Relaxed crystal structures

LaTa2NbN6 (I4/mmm), relaxed in r2SCAN:
{"group": "I4/mmm", "cell": {"a": 7.398, "c": 9.137}, "sites": [["La", "4e", 0, 0, 0.1924], ["Ta", "8h", 0.2782, 0.2782, 0], ["Nb", "4d", 0, 0.5, 0.25], ["N", "8i", 0.2622, 0, 0], ["N", "16n", 0, 0.2643, 0.3551]]}

LaTa2NbN6 (C2/m), relaxed in r2SCAN:
{"group": "C2/m", "cell": {"a": 5.369, "b": 9.277, "c": 6.244, "beta": 106.57}, "sites": [["La", "2c", 0, 0, 0.5], ["Ta", "4g", 0, 0.1677, 0], ["Nb", "2b", 0, 0.5, 0], ["N", "4i", 0.2165, 0, 0.1864], ["N", "8j", 0.2319, 0.3377, 0.1813]]}

LaTa2NbN6 (C2/m), relaxed in r2SCAN:
{"group": "C2/m", "cell": {"a": 15.746, "b": 4.039, "c": 9.804, "beta": 122.3}, "sites": [["La", "4i", 0.9786, 0, 0.7891], ["Ta", "4i", 0.1703, 0.5, 0.8889], ["Ta", "4i", 0.7822, 0.5, 0.7526], ["Nb", "4i", 0.8902, 0.5, 0.4737], ["N", "4i", 0.1018, 0.5, 0.0058], ["N", "4i", 0.0415, 0.5, 0.6636], ["N", "4i", 0.8691, 0.5, 0.6743], ["N", "4i", 0.1889, 0, 0.8914], ["N", "4i", 0.7483, 0, 0.7468], ["N", "4i", 0.8644, 0, 0.467]]}

LaTa2NbN6 (Cm), relaxed in r2SCAN:
{"group": "Cm", "cell": {"a": 21.817, "b": 4.012, "c": 6.132, "beta": 98.13}, "sites": [["La", "2a", 0.071, 0, 0.035], ["La", "2a", 0.9471, 0, 0.4731], ["Nb", "2a", 0.0699, 0.5, 0.489], ["Nb", "2a", 0.9479, 0.5, 0.9279], ["Ta", "2a", 0.211, 0.5, -0.0093], ["Ta", "2a", 0.213, 0.5, 0.4881], ["Ta", "2a", 0.8046, 0.5, 0.7861], ["Ta", "2a", 0.8077, 0.5, 0.2917], ["N", "2a", 0.0142, 0.5, 0.159], ["N", "2a", 1.0039, 0.5, 0.6542], ["N", "2a", 0.0638, 0, 0.4262], ["N", "2a", 0.9542, 0, 0.8712], ["N", "2a", 0.1514, 0.5, 0.2178], ["N", "2a", 0.1504, 0.5, 0.7146], ["N", "2a", 0.8676, 0.5, 0.0741], ["N", "2a", 0.8669, 0.5, 0.5773], ["N", "2a", 0.2337, 0, 0.0118], ["N", "2a", 0.2355, 0, 0.507], ["N", "2a", 0.7822, 0, 0.785], ["N", "2a", 0.7849, 0, 0.2843]]}

LaTa2NbN6 (C2/m), no spin, relaxed in r2SCAN:
{"group": "C2/m", "cell": {"a": 22.285, "b": 3.988, "c": 6.158, "beta": 102.8}, "sites": [["La", "4i", 0.0648, 0, 0.8664], ["Nb", "4i", 0.0591, 0.5, 0.313], ["Ta", "4i", 0.2023, 0.5, 0.8263], ["Ta", "4i", 0.2032, 0.5, 0.3251], ["N", "2b", 0, 0.5, 0], ["N", "2d", 0, 0.5, 0.5], ["N", "4i", 0.0613, 0, 0.255], ["N", "4i", 0.1417, 0.5, 0.0359], ["N", "4i", 0.1434, 0.5, 0.5371], ["N", "4i", 0.2252, 0, 0.8554], ["N", "4i", 0.2267, 0, 0.3527]]}

LaTa2NbN6 (C2/m), relaxed in r2SCAN:
{"group": "C2/m", "cell": {"a": 22.183, "b": 3.991, "c": 6.105, "beta": 92.93}, "sites": [["La", "4i", 0.0779, 0, 0.1899], ["Nb", "4i", 0.0627, 0.5, 0.6152], ["Ta", "4i", 0.2034, 0.5, 0.1018], ["Ta", "4i", 0.204, 0.5, 0.6036], ["N", "4i", 0.0178, 0.5, 0.2812], ["N", "4i", 0.0737, 0, 0.5755], ["N", "4i", 0.1457, 0.5, 0.3497], ["N", "4i", 0.1412, 0.5, 0.8554], ["N", "4i", 0.2253, 0, 0.1183], ["N", "4i", 0.2272, 0, 0.6192]]}

LaTa2NbN6 (I-4m2), relaxed in r2SCAN:
{"group": "I-4m2", "cell": {"a": 4.04, "c": 17.331}, "sites": [["La", "2c", 0, 0.5, 0.25], ["Nb", "2a", 0, 0, 0], ["Ta", "4f", 0, 0.5, 0.8707], ["N", "4f", 0, 0.5, 0.9794], ["N", "4e", 0, 0, 0.1272], ["N", "4e", 0, 0, 0.3284]]}

LaTa2NbN6 (Pnma), relaxed in r2SCAN:
{"group": "Pnma", "cell": {"a": 9.823, "b": 9.312, "c": 11.311}, "sites": [["La", "8d", 0.7557, 0.5592, 0.6534], ["Nb", "4c", 0.4246, 0.25, 0.0887], ["Ta", "8d", 0.4222, 0.5842, 0.1106], ["Nb", "4c", 0.4382, 0.25, 0.6157], ["Ta", "8d", 0.4275, 0.5873, 0.6024], ["N", "4c", 0.201, 0.25, 0.1577], ["N", "8d", 0.208, 0.5779, 0.1385], ["N", "4c", 0.1155, 0.25, 0.4723], ["N", "8d", 0.1086, 0.5842, 0.4819], ["N", "4c", 0.5275, 0.25, 0.7836], ["N", "8d", 0.5254, 0.5748, 0.781], ["N", "4c", 0.4257, 0.25, 0.4276], ["N", "8d", 0.4312, 0.5825, 0.4266]]}

LaTa2NbN6 (P21/c), relaxed in r2SCAN:
{"group": "P2_1/n", "cell": {"a": 10.34, "b": 11.326, "c": 9.343, "beta": 106.98}, "sites": [["La", "4e", 0.7571, 0.6511, 0.314], ["La", "4e", 0.7554, 0.6589, 0.6963], ["Ta", "4e", 0.4291, 0.0956, 0.2175], ["Nb", "4e", 0.4018, 0.0987, 0.5327], ["Ta", "4e", 0.4285, 0.114, 0.8802], ["Ta", "4e", 0.4391, 0.5957, 0.2501], ["Ta", "4e", 0.4154, 0.6204, 0.5699], ["Nb", "4e", 0.4529, 0.6151, 0.9217], ["N", "4e", 0.2031, 0.1381, 0.1542], ["N", "4e", 0.2033, 0.1554, 0.4883], ["N", "4e", 0.216, 0.1488, 0.8242], ["N", "4e", 0.1121, 0.4824, 0.1182], ["N", "4e", 0.1149, 0.4712, 0.4466], ["N", "4e", 0.1083, 0.4856, 0.782], ["N", "4e", 0.5244, 0.7747, 0.2522], ["N", "4e", 0.5341, 0.7812, 0.5927], ["N", "4e", 0.5142, 0.7898, 0.9161], ["N", "4e", 0.4347, 0.4211, 0.2312], ["N", "4e", 0.4181, 0.4326, 0.5615], ["N", "4e", 0.4269, 0.4319, 0.8919]]}

LaTa2NbN6 (P21/c), relaxed in r2SCAN:
{"group": "P2_1/n", "cell": {"a": 11.334, "b": 9.863, "c": 9.355, "beta": 89.8}, "sites": [["La", "4e", 0.6503, 0.7493, 0.398], ["La", "4e", 0.6571, 0.7674, 0.7823], ["Ta", "4e", 0.1061, 0.4345, 0.0807], ["Nb", "4e", 0.092, 0.3936, 0.4088], ["Ta", "4e", 0.111, 0.4266, 0.7339], ["Nb", "4e", 0.618, 0.4562, 0.0634], ["Ta", "4e", 0.6197, 0.4079, 0.4017], ["Ta", "4e", 0.5959, 0.446, 0.7311], ["N", "4e", 0.1374, 0.2007, 0.0883], ["N", "4e", 0.1552, 0.2012, 0.418], ["N", "4e", 0.1509, 0.2188, 0.7505], ["N", "4e", 0.4894, 0.1092, 0.0859], ["N", "4e", 0.4723, 0.1122, 0.4173], ["N", "4e", 0.482, 0.1142, 0.7494], ["N", "4e", 0.7882, 0.5137, 0.0838], ["N", "4e", 0.7754, 0.5263, 0.4139], ["N", "4e", 0.7843, 0.5324, 0.75], ["N", "4e", 0.4298, 0.4249, 0.0844], ["N", "4e", 0.4324, 0.4122, 0.4094], ["N", "4e", 0.4235, 0.4371, 0.7483]]}

LaTa2NbN6 (P212121), relaxed in r2SCAN:
{"group": "P2_12_12_1", "cell": {"a": 9.801, "b": 9.349, "c": 11.362}, "sites": [["La", "4a", 0.7525, 0.395, 0.4034], ["La", "4a", 0.7615, 0.775, 0.4095], ["Ta", "4a", 0.4143, 0.0945, 0.8609], ["Ta", "4a", 0.4188, 0.4293, 0.8413], ["Ta", "4a", 0.4268, 0.7592, 0.8535], ["Nb", "4a", 0.457, 0.0552, 0.3646], ["Nb", "4a", 0.4123, 0.3994, 0.3766], ["Ta", "4a", 0.4389, 0.7272, 0.3425], ["N", "4a", 0.2049, 0.0833, 0.9006], ["N", "4a", 0.2049, 0.4167, 0.8949], ["N", "4a", 0.2173, 0.7492, 0.9003], ["N", "4a", 0.1138, 0.0901, 0.2281], ["N", "4a", 0.1086, 0.4174, 0.2284], ["N", "4a", 0.1133, 0.7534, 0.2351], ["N", "4a", 0.5134, 0.0802, 0.5396], ["N", "4a", 0.5279, 0.4125, 0.5306], ["N", "4a", 0.5291, 0.7435, 0.5294], ["N", "4a", 0.4206, 0.0835, 0.1785], ["N", "4a", 0.4236, 0.4071, 0.186], ["N", "4a", 0.432, 0.7447, 0.1709]]}

LaTa2NbN6 (Pnma), relaxed in r2SCAN:
{"group": "Pnma", "cell": {"a": 6.131, "b": 4.014, "c": 21.592}, "sites": [["La", "4c", 0.9792, 0.25, 0.3119], ["Nb", "4c", 0.4332, 0.75, 0.3111], ["Ta", "4c", 0.8662, 0.75, 0.4511], ["Ta", "4c", 0.3626, 0.75, 0.4548], ["N", "4c", 0.1302, 0.75, 0.2555], ["N", "4c", 0.374, 0.25, 0.3047], ["N", "4c", 0.1256, 0.75, 0.3924], ["N", "4c", 0.6215, 0.75, 0.391], ["N", "4c", 0.8754, 0.25, 0.4739], ["N", "4c", 0.3705, 0.25, 0.477]]}

LaTa2NbN6 (C2/m), relaxed in r2SCAN:
{"group": "C2/m", "cell": {"a": 15.756, "b": 4.085, "c": 10.793, "beta": 128.74}, "sites": [["La", "4i", 0.2906, 0.5, 0.8673], ["Nb", "2b", 0, 0.5, 0], ["Nb", "2c", 0, 0, 0.5], ["Ta", "4i", 0.2186, 0, 0.5732], ["Ta", "4i", 0.4686, 0, 0.6961], ["N", "2a", 0, 0, 0], ["N", "2d", 0, 0.5, 0.5], ["N", "4i", 0.375, 0, 0.7641], ["N", "4i", 0.1718, 0, 0.7041], ["N", "4i", 0.4036, 0, 0.0833], ["N", "4i", 0.2107, 0.5, 0.546], ["N", "4i", 0.4496, 0.5, 0.6377]]}

LaTa2NbN6 (P21/c), relaxed in HSE06:
{"group": "P2_1/n", "cell": {"a": 11.281, "b": 9.829, "c": 9.331, "beta": 89.97}, "sites": [["La", "4e", 0.6502, 0.7475, 0.3999], ["La", "4e", 0.6568, 0.7668, 0.7815], ["Ta", "4e", 0.1057, 0.4338, 0.0804], ["Ta", "4e", 0.0947, 0.3991, 0.4105], ["Ta", "4e", 0.1103, 0.4317, 0.7344], ["Nb", "4e", 0.6175, 0.4537, 0.0622], ["Nb", "4e", 0.6185, 0.4038, 0.3992], ["Ta", "4e", 0.5946, 0.4452, 0.7313], ["N", "4e", 0.1372, 0.2013, 0.0891], ["N", "4e", 0.1544, 0.2024, 0.4194], ["N", "4e", 0.1504, 0.2187, 0.7495], ["N", "4e", 0.4875, 0.1071, 0.0865], ["N", "4e", 0.473, 0.1123, 0.4174], ["N", "4e", 0.4815, 0.115, 0.7492], ["N", "4e", 0.788, 0.5129, 0.0834], ["N", "4e", 0.7779, 0.5273, 0.4182], ["N", "4e", 0.7847, 0.532, 0.7486], ["N", "4e", 0.4298, 0.4257, 0.0839], ["N", "4e", 0.4327, 0.4099, 0.4058], ["N", "4e", 0.4222, 0.4382, 0.7475]]}

LaTa2NbN6 (Pnma), relaxed in HSE06:
{"group": "Pnma", "cell": {"a": 6.125, "b": 4.002, "c": 21.55}, "sites": [["La", "4c", 0.9892, 0.25, 0.3115], ["Nb", "4c", 0.4407, 0.75, 0.3106], ["Ta", "4c", 0.8667, 0.75, 0.4511], ["Ta", "4c", 0.363, 0.75, 0.4546], ["N", "4c", 0.1387, 0.75, 0.255], ["N", "4c", 0.3818, 0.25, 0.3044], ["N", "4c", 0.1261, 0.75, 0.3922], ["N", "4c", 0.6219, 0.75, 0.3912], ["N", "4c", 0.8756, 0.25, 0.4744], ["N", "4c", 0.3703, 0.25, 0.4774]]}

LaTa2NbN6 (P-1), relaxed in r2SCAN:
{"group": "P-1", "cell": {"a": 5.74, "b": 7.259, "c": 7.272, "alpha": 79.84, "beta": 75.64, "gamma": 75.44}, "sites": [["La", "2i", 0.2503, 0.3258, 0.1738], ["Ta", "2i", 0.1563, 0.8298, 0.1203], ["Ta", "2i", 0.2505, 0.9226, 0.5787], ["Nb", "2i", 0.341, 0.3801, 0.6721], ["N", "2i", 0.0437, 0.3576, 0.8637], ["N", "2i", 0.133, 0.9982, 0.3191], ["N", "2i", 0.2443, 0.9332, 0.8609], ["N", "2i", 0.2523, 0.6391, 0.572], ["N", "2i", 0.3681, 0.1822, 0.4992], ["N", "2i", 0.4546, 0.6375, 0.1425]]}

LaTa2NbN6 (P-1), relaxed in r2SCAN+rVV10:
{"group": "P-1", "cell": {"a": 5.713, "b": 7.242, "c": 7.256, "alpha": 79.83, "beta": 75.63, "gamma": 75.43}, "sites": [["La", "2i", 0.2503, 0.326, 0.1735], ["Ta", "2i", 0.1559, 0.8298, 0.1204], ["Ta", "2i", 0.2504, 0.9223, 0.5788], ["Nb", "2i", 0.3413, 0.38, 0.672], ["N", "2i", 0.0449, 0.3572, 0.8657], ["N", "2i", 0.1337, 0.9986, 0.3186], ["N", "2i", 0.2463, 0.934, 0.8609], ["N", "2i", 0.2503, 0.6392, 0.5709], ["N", "2i", 0.3673, 0.1827, 0.499], ["N", "2i", 0.4536, 0.6355, 0.1429]]}

LaTa2NbN6 (P21/c), relaxed in r2SCAN+rVV10:
{"group": "P2_1/n", "cell": {"a": 11.289, "b": 9.823, "c": 9.338, "beta": 89.98}, "sites": [["La", "4e", 0.6504, 0.7482, 0.4001], ["La", "4e", 0.6568, 0.7664, 0.7817], ["Ta", "4e", 0.1059, 0.4335, 0.0812], ["Ta", "4e", 0.0949, 0.3985, 0.4113], ["Ta", "4e", 0.1101, 0.4307, 0.7349], ["Nb", "4e", 0.6176, 0.4543, 0.0639], ["Nb", "4e", 0.6187, 0.4043, 0.401], ["Ta", "4e", 0.5948, 0.444, 0.7327], ["N", "4e", 0.1372, 0.2027, 0.0895], ["N", "4e", 0.1549, 0.2025, 0.4181], ["N", "4e", 0.1502, 0.2182, 0.7483], ["N", "4e", 0.4874, 0.108, 0.0858], ["N", "4e", 0.4729, 0.1128, 0.4167], ["N", "4e", 0.4814, 0.1149, 0.7494], ["N", "4e", 0.7884, 0.5137, 0.0837], ["N", "4e", 0.778, 0.527, 0.4188], ["N", "4e", 0.7843, 0.5314, 0.7487], ["N", "4e", 0.4299, 0.425, 0.0844], ["N", "4e", 0.4323, 0.4115, 0.4066], ["N", "4e", 0.4222, 0.4365, 0.7481]]}
